Relaxed crystal structures

TaP (I41md), relaxed in r2SCAN+rVV10:
{"group": "I4_1md", "cell": {"a": 3.318, "c": 11.355}, "sites": [["Ta", "4a", 0, 0, 0], ["P", "4a", 0, 0, 0.4169]]}

HfTa (Cmme), relaxed in r2SCAN+rVV10:
{"group": "Cmme", "cell": {"a": 3.366, "b": 4.853, "c": 9.681}, "sites": [["Hf", "4g", 0, 0.25, 0.1395], ["Ta", "4g", 0, 0.25, 0.6135]]}
